Relaxed surfaces of YAs2La2 (R-3m)

Miller indices refer to the conventional cell with roughly a = 4.1 Å, c = 30.9 Å. A slab's termination, or an adsorbate's site, needn't be the most stable one. Unless it was free, the lattice is the bulk crystal's, which may come from another functional.

A (0001) slab (4 As, 4 La and 2 Y atoms), relaxed in r2SCAN:
10
Lattice="4.2185 0 0 -2.1092 3.6533 0 0 0 32.4717" pbc="T T F"
La 0 0 7.891
As 2.109 1.218 9.564
Y 0 2.436 11.222
As 0 0 12.858
La 2.109 1.218 14.583
La 0 2.436 17.888
As 0 0 19.614
Y 2.109 1.218 21.25
As 0 2.436 22.908
La 0 0 24.58

A (01-15) slab (16 As, 16 La and 8 Y atoms), relaxed in r2SCAN:
40
Lattice="4.2185 0 0 0 23.5251 0 0 0 25.6817" pbc="T T F"
As 0 3.798 7.932
As 2.109 15.561 7.932
La 2.109 5.849 7.953
La 0 17.612 7.953
As 2.109 11.602 8.316
As 0 23.364 8.316
Y 2.109 1.828 8.383
Y 0 13.591 8.383
La 0 9.562 8.502
La 2.109 21.324 8.502
La 0 4.183 10.98
La 2.109 15.945 10.98
As 2.109 2.052 11.19
As 0 13.814 11.19
Y 0 0.004 11.312
Y 2.109 11.767 11.312
La 2.109 7.603 11.499
As 0 9.734 11.451
La 0 19.365 11.499
As 2.109 21.497 11.451
As 0 0.137 14.231
La 2.109 2.269 14.183
As 2.109 11.9 14.231
La 0 14.031 14.183
Y 0 9.867 14.37
Y 2.109 21.63 14.37
As 2.109 7.82 14.492
As 0 19.582 14.492
La 0 5.689 14.702
La 2.109 17.451 14.702
La 0 0.31 17.18
La 2.109 12.072 17.18
Y 2.109 8.043 17.299
Y 0 19.806 17.299
As 0 10.032 17.366
As 2.109 21.795 17.366
La 2.109 4.022 17.729
La 0 15.785 17.729
As 0 6.073 17.75
As 2.109 17.836 17.75

A (0 1 -1 11) slab (20 As, 20 La and 10 Y atoms, net moment 2.7 μB), relaxed in r2SCAN:
50
Lattice="4.2185 0 0 0 33.5096 0 0 0 29.097" pbc="T T F"
La 2.109 24.55 7.956
As 0 26.499 8.451
Y 2.109 28.324 9.287
As 0 30.325 9.595
La 0 21.587 10.006
La 2.109 4.895 10.201
La 2.109 32.25 10.313
As 0 6.85 10.66
As 2.109 23.549 10.679
Y 0 25.506 11.311
Y 2.109 8.7 11.468
As 0 10.698 11.745
As 2.109 27.452 11.953
La 2.109 18.561 12.148
La 0 1.951 12.276
La 2.109 12.598 12.556
La 0 29.513 12.55
As 0 20.562 12.787
As 2.109 3.958 12.932
Y 2.109 22.529 13.417
Y 0 5.908 13.54
As 0 24.496 14.027
As 2.109 7.857 14.151
La 2.109 32.533 14.305
La 0 15.594 14.405
La 0 9.923 14.692
La 2.109 26.494 14.792
As 2.109 17.66 14.946
As 0 1.022 15.07
Y 0 19.609 15.557
Y 2.109 2.988 15.68
As 2.109 21.56 16.165
As 0 4.956 16.31
La 2.109 12.919 16.541
La 0 29.514 16.547
La 0 23.566 16.821
La 2.109 6.956 16.949
As 2.109 31.575 17.144
As 0 14.819 17.352
Y 2.109 16.818 17.629
Y 0 0.011 17.786
As 2.109 1.968 18.419
As 0 18.667 18.437
La 2.109 26.777 18.784
La 2.109 20.623 18.896
La 0 3.931 19.091
As 0 28.702 19.502
Y 2.109 30.703 19.81
As 0 32.528 20.646
La 2.109 0.967 21.141

A (0 2 -2 13) slab (16 As, 16 La and 8 Y atoms, net moment 0.1 μB), relaxed in r2SCAN:
40
Lattice="4.2185 0 0 2.1092 25.6078 0 0 0 26.0456" pbc="T T F"
As 4.218 9.113 8.019
La 2.109 7.096 8.085
As 4.218 13.101 8.052
La 2.109 15.127 8.232
Y 2.109 11.094 8.321
La 4.218 18.927 9.165
As 2.109 20.986 9.174
As 2.109 24.989 9.376
Y 4.218 22.964 9.518
La 2.109 1.414 9.655
La 4.218 4.85 10.796
As 2.109 6.957 10.973
Y 4.218 8.988 11.042
As 2.109 11.029 11.134
La 4.218 13.162 11.119
La 2.109 16.58 11.911
As 4.218 18.698 12.088
Y 2.109 20.751 12.174
As 4.218 22.785 12.309
La 2.109 24.937 12.472
La 2.109 2.547 13.573
As 4.218 4.7 13.737
Y 2.109 6.733 13.872
As 4.218 8.786 13.957
La 2.109 10.904 14.135
La 4.218 14.322 14.926
As 2.109 16.455 14.912
Y 4.218 18.496 15.003
As 2.109 20.528 15.073
La 4.218 22.634 15.25
La 4.218 0.463 16.391
Y 4.218 4.52 16.528
As 2.109 2.495 16.67
As 2.109 6.499 16.872
La 4.218 8.557 16.88
Y 2.109 16.391 17.725
La 2.109 12.357 17.813
As 4.218 14.383 17.994
As 4.218 18.371 18.027
La 2.109 20.389 17.96

A (01-18) slab (16 As, 16 La and 8 Y atoms, net moment 1 μB), relaxed in r2SCAN:
40
Lattice="4.2185 0 0 0 28.0139 0 0 0 27.3469" pbc="T T F"
La 0 11.051 8.102
As 2.109 13.055 8.25
As 2.109 17.014 8.679
Y 0 14.993 8.751
La 0 19.016 9.058
La 2.109 22.728 10.347
As 0 24.777 10.549
La 2.109 8.467 10.574
As 0 10.546 10.956
As 0 0.736 11.101
Y 2.109 26.709 11.078
Y 2.109 12.592 11.241
As 0 14.622 11.535
La 2.109 2.696 11.745
La 2.109 16.758 11.735
La 0 20.122 12.841
La 0 5.956 13.229
As 2.109 22.218 13.232
As 2.109 8.077 13.497
Y 0 24.257 13.52
Y 0 10.078 13.827
As 2.109 26.258 13.85
La 0 0.365 14.118
As 2.109 12.117 14.115
La 0 14.213 14.506
La 2.109 3.625 15.602
La 2.109 17.576 15.612
As 0 19.713 15.812
Y 2.109 21.743 16.106
As 0 5.585 16.246
Y 2.109 7.626 16.269
As 0 23.789 16.391
As 0 9.558 16.798
La 2.109 25.868 16.773
La 2.109 11.607 16.999
La 0 15.319 18.289
Y 0 19.342 18.596
As 2.109 17.321 18.668
As 2.109 21.28 19.097
La 0 23.284 19.245

A (0 1 -1 11) slab (20 As, 20 La and 10 Y atoms, net moment 3 μB), relaxed in r2SCAN with the first 32 atoms held:
50
Lattice="4.2185 0 0 0 33.5096 0 0 0 31.2914" pbc="T T F"
La 0 13.545 12.209
La 2.109 30.3 12.209
La 2.109 24.426 12.499
As 2.109 15.559 12.862
As 0 32.314 12.862
Y 2.109 0.77 13.451
Y 0 17.525 13.451
As 0 2.736 14.041
As 2.109 19.491 14.041
La 2.109 10.624 14.403
La 0 27.379 14.403
La 2.109 4.75 14.694
La 0 21.505 14.694
As 0 12.638 15.056
As 2.109 29.393 15.056
Y 2.109 14.604 15.646
Y 0 31.359 15.646
As 0 16.57 16.235
As 2.109 33.325 16.235
La 0 7.704 16.598
La 2.109 24.458 16.598
La 0 1.829 16.888
La 2.109 18.584 16.888
As 2.109 9.717 17.251
As 0 26.472 17.251
Y 0 11.683 17.84
Y 2.109 28.438 17.84
As 2.109 13.649 18.429
As 0 30.404 18.429
La 0 21.538 18.792
La 0 15.663 19.083
La 2.109 32.418 19.083
La 0 19.426 7.937
As 2.109 21.378 8.399
Y 0 23.232 9.2
As 2.109 25.213 9.52
La 2.109 16.5 10.044
La 0 27.115 10.337
As 0 18.472 10.682
Y 2.109 20.431 11.276
As 0 22.381 11.866
As 2.109 23.583 19.425
Y 0 25.532 20.016
As 2.109 27.492 20.609
La 2.109 18.849 20.954
La 0 29.463 21.248
As 0 20.75 21.772
Y 2.109 22.731 22.092
As 0 24.586 22.892
La 2.109 26.538 23.354

A (11-29) slab (24 As, 24 La and 12 Y atoms, net moment 1.5 μB), relaxed in r2SCAN with the first 34 atoms held:
60
Lattice="7.3067 0 0 -2.4356 23.776 0 0 0 29.9561" pbc="T T F"
As 2.436 3.092 12.313
As 1.218 7.012 12.286
As 1.218 14.98 12.313
As 0 18.9 12.286
La 1.218 0.503 13.177
Y 0 4.491 13.192
La 6.089 8.478 13.208
La 0 12.391 13.177
Y -1.218 16.379 13.192
La 4.871 20.366 13.208
As 6.089 1.97 14.099
As 4.871 5.889 14.072
As 4.871 13.858 14.099
As 3.653 17.777 14.072
Y 3.653 3.368 14.978
La 2.436 7.356 14.994
La 3.653 11.269 14.962
Y 2.436 15.256 14.978
La 1.218 19.244 14.994
La 2.436 23.157 14.962
As 2.436 0.847 15.884
As 1.218 4.767 15.857
As 1.218 12.735 15.884
As 0 16.655 15.857
La 0 10.146 16.748
La -1.218 22.034 16.748
Y 0 2.245 16.764
La 6.089 6.233 16.779
Y -1.218 14.133 16.764
La 4.871 18.121 16.779
As 4.871 3.644 17.643
As 3.653 15.532 17.643
As 4.871 11.612 17.67
As 3.653 23.5 17.67
La 4.582 3.892 8.087
As 2.209 5.266 8.715
La 1.202 2.696 9.699
La -0.248 14.843 9.822
Y -0.075 6.508 9.891
As 4.988 8.117 10.477
As 4.659 16.144 10.471
As 6.019 4.126 10.575
La 4.822 1.542 11.435
Y 3.629 5.603 11.428
La 2.64 9.494 11.447
La 3.697 13.556 11.461
Y 2.347 17.401 11.652
Y 3.741 1.223 18.305
La 2.392 5.068 18.495
La 3.449 9.131 18.509
Y 2.46 13.021 18.528
La 1.267 17.082 18.521
As 0.07 14.498 19.381
As 1.43 2.48 19.485
As 1.101 10.507 19.479
La 6.337 3.781 20.134
Y -1.143 12.116 20.065
La 4.887 15.928 20.257
As 3.88 13.358 21.241
La 1.507 14.732 21.869
